Relaxed structures: Ca4Au5Si3

One point defect at a time was put into Ca4Au5Si3: Ca vacancy (next to 7 Au, 4 Ca and 5 Si); Au vacancy (site 3 of 5). The perfect cell has 36 atoms. Its lattice was held, and the atoms relaxed.

A neutral Ca vacancy (next to 7 Au, 4 Ca and 5 Si) in Ca4Au5Si3 (Cm), 36-atom cell, relaxed in r2SCAN:
35
Lattice="5.2689 -6.6765 0.0125 -5.2689 -6.6765 -0.0125 0.7468 0 -10.5451" pbc="T T T"
Ca 0.723 -8.906 -10.542
Ca 0.723 -4.447 -10.542
Au 1.581 -6.676 -8.466
Au 1.54 -11.11 -8.434
Ca 3.789 -8.918 -8.373
Ca 3.789 -4.435 -8.373
Au 1.54 -2.243 -8.434
Ca -1.427 -6.676 -8.335
Si -4.475 -6.676 -7.373
Si 0.771 -8.841 -7.298
Si 0.771 -4.512 -7.298
Au -1.577 -8.918 -6.175
Au 3.7 -6.676 -6.191
Au -1.577 -4.435 -6.175
Si 2.521 -8.848 -5.557
Si -2.685 -6.676 -5.589
Si 2.521 -4.505 -5.557
Ca 0.449 -11.127 -5.291
Ca 0.449 -2.226 -5.291
Au 1.346 -8.896 -3.394
Au -3.938 -6.676 -3.398
Au 1.346 -4.457 -3.394
Ca -1.793 -8.87 -3.12
Ca 3.389 -6.676 -3.11
Ca -1.793 -4.483 -3.12
Au 0.335 -11.121 -2.029
Au 0.357 -6.676 -1.955
Au 0.335 -2.232 -2.029
Au 3.012 -8.915 -0.819
Au -2.251 -6.676 -0.84
Au 3.012 -4.438 -0.819
Si -3.127 -8.894 -0.084
Si 2.183 -6.676 -0.074
Si -3.127 -4.459 -0.084
Ca 5.262 -6.676 -0.01

A neutral Ca vacancy (next to 7 Au, 4 Ca and 5 Si) in Ca4Au5Si3 (Cm), 36-atom cell, relaxed in PBEsol:
35
Lattice="5.215 -6.6251 0.007 -5.215 -6.6251 -0.007 0.7499 0 -10.4559" pbc="T T T"
Ca 0.703 -8.837 -10.442
Ca 0.703 -4.413 -10.442
Au 1.577 -6.625 -8.371
Au 1.54 -11.024 -8.342
Ca 3.757 -8.847 -8.319
Ca -1.412 -6.625 -8.284
Ca 3.757 -4.403 -8.319
Au 1.54 -2.226 -8.342
Si -4.438 -6.625 -7.306
Si 0.754 -8.775 -7.236
Si 0.754 -4.475 -7.236
Au 3.647 -6.625 -6.166
Au -1.577 -8.851 -6.146
Au -1.577 -4.399 -6.146
Si 2.504 -8.782 -5.506
Si -2.644 -6.625 -5.536
Si 2.504 -4.468 -5.506
Ca 0.453 -11.044 -5.237
Ca 0.453 -2.206 -5.237
Au 1.374 -8.834 -3.335
Au -3.854 -6.625 -3.345
Au 1.374 -4.417 -3.335
Ca -1.735 -8.803 -3.107
Ca 3.398 -6.625 -3.097
Ca -1.735 -4.447 -3.107
Au 0.343 -11.041 -2
Au 0.343 -2.209 -2
Au 0.37 -6.625 -1.937
Au -2.236 -6.625 -0.859
Au 2.973 -8.846 -0.843
Au 2.973 -4.405 -0.843
Si -3.12 -8.826 -0.08
Si 2.137 -6.625 -0.071
Si -3.12 -4.424 -0.08
Ca 5.184 -6.625 -0.001

A neutral Au vacancy (site 3 of 5) in Ca4Au5Si3 (Cm), 36-atom cell, relaxed in r2SCAN:
35
Lattice="5.2689 -6.6765 0.0125 -5.2689 -6.6765 -0.0125 0.7468 0 -10.5451" pbc="T T T"
Si 3.077 -6.676 -10.416
Au 1.582 -11.113 -8.466
Au 1.582 -2.24 -8.466
Ca 3.84 -8.911 -8.372
Ca -1.466 -6.676 -8.392
Au 1.537 -6.676 -8.431
Ca 3.84 -4.442 -8.372
Si 0.803 -8.907 -7.374
Si -4.437 -6.676 -7.359
Si 0.803 -4.446 -7.374
Au -1.583 -8.917 -6.16
Au 3.723 -6.676 -6.162
Au -1.583 -4.436 -6.16
Si 2.56 -8.873 -5.559
Si 2.56 -4.48 -5.559
Si -2.68 -6.676 -5.544
Ca 0.458 -11.115 -5.274
Ca 0.457 -6.676 -5.321
Ca 0.458 -2.238 -5.274
Au -3.934 -6.676 -3.356
Au 1.192 -8.805 -3.315
Au 1.192 -4.548 -3.315
Ca -1.931 -9.011 -3.088
Ca -1.931 -4.342 -3.088
Ca 3.379 -6.676 -3.025
Au 0.307 -11.101 -2.022
Au 0.307 -2.252 -2.022
Au -2.277 -6.676 -0.873
Au 3.025 -8.878 -0.793
Au 3.025 -4.475 -0.793
Ca 0.037 -8.738 -0.155
Ca 0.037 -4.615 -0.155
Si -3.098 -8.93 -0.115
Si -3.098 -4.423 -0.115
Ca -5.237 -6.676 -0.029

A neutral Au vacancy (site 3 of 5) in Ca4Au5Si3 (Cm), 36-atom cell, relaxed in PBEsol:
35
Lattice="5.215 -6.6251 0.007 -5.215 -6.6251 -0.007 0.7499 0 -10.4559" pbc="T T T"
Si 3.023 -6.625 -10.346
Au 1.578 -11.028 -8.374
Au 1.578 -2.222 -8.374
Ca 3.8 -8.844 -8.318
Ca -1.449 -6.625 -8.325
Au 1.539 -6.625 -8.337
Ca 3.8 -4.407 -8.318
Si 0.776 -8.839 -7.309
Si -4.414 -6.625 -7.3
Si 0.776 -4.411 -7.309
Au -1.579 -8.849 -6.127
Au 3.668 -6.625 -6.141
Au -1.579 -4.401 -6.127
Si 2.538 -8.804 -5.506
Si -2.652 -6.625 -5.494
Si 2.538 -4.446 -5.506
Ca 0.456 -6.625 -5.263
Ca 0.46 -11.032 -5.223
Ca 0.46 -2.218 -5.223
Au 1.251 -8.747 -3.272
Au -3.862 -6.625 -3.307
Au 1.251 -4.503 -3.272
Ca -1.868 -8.926 -3.07
Ca -1.868 -4.324 -3.07
Ca 3.399 -6.625 -3.025
Au 0.322 -11.01 -1.995
Au 0.322 -2.241 -1.995
Au -2.268 -6.625 -0.878
Au 2.989 -8.807 -0.82
Au 2.989 -4.443 -0.82
Si -3.089 -8.866 -0.104
Ca 0.012 -8.675 -0.13
Ca 0.012 -4.575 -0.13
Si -3.089 -4.385 -0.104
Ca -5.204 -6.625 -0.014
